Relaxed point defects in Mg (P63/mmc)

Each is one defect in a periodic cell, named by the atoms that it adds and removes. Nearby atoms may have rearranged, and its site needn't be the most stable one. Unless it was free, the lattice is the bulk crystal's, which may come from another functional.

Te in place of one Mg atom (Mg47Te), relaxed in r2SCAN:
48
Lattice="0 0 10.3106 9.5406 5.5082 0 -9.5406 5.5082 0" pbc="T T T"
Te 0 1.836 1.289
Mg -3.223 1.867 1.289
Mg 3.223 1.867 1.289
Mg -4.802 4.608 1.289
Mg -1.639 4.612 1.289
Mg 1.639 4.612 1.289
Mg 4.802 4.608 1.289
Mg -3.18 7.344 1.289
Mg 0 7.308 1.289
Mg 3.18 7.344 1.289
Mg -1.585 10.045 1.289
Mg 1.585 10.045 1.289
Mg -3.201 3.684 3.865
Mg 0 3.698 3.902
Mg 3.201 3.684 3.865
Mg -7.928 6.413 3.902
Mg -4.769 6.427 3.864
Mg -1.592 6.427 3.864
Mg 1.592 6.427 3.864
Mg 4.769 6.427 3.864
Mg 7.928 6.413 3.902
Mg -3.18 9.178 3.864
Mg 0 9.156 3.865
Mg 3.18 9.178 3.864
Mg 0 1.836 6.444
Mg -4.792 4.603 6.444
Mg -1.607 4.606 6.444
Mg 1.607 4.606 6.444
Mg 4.792 4.603 6.444
Mg -3.18 7.344 6.444
Mg 0 7.319 6.444
Mg 3.18 7.344 6.444
Mg -6.338 7.351 6.444
Mg 6.338 7.351 6.444
Mg -1.596 10.075 6.444
Mg 1.596 10.075 6.444
Mg -3.201 3.684 9.023
Mg 0 3.698 8.987
Mg 3.201 3.684 9.023
Mg -7.928 6.413 8.987
Mg -4.769 6.427 9.024
Mg -1.592 6.427 9.024
Mg 1.592 6.427 9.024
Mg 4.769 6.427 9.024
Mg 7.928 6.413 8.987
Mg -3.18 9.178 9.024
Mg 0 9.156 9.023
Mg 3.18 9.178 9.024
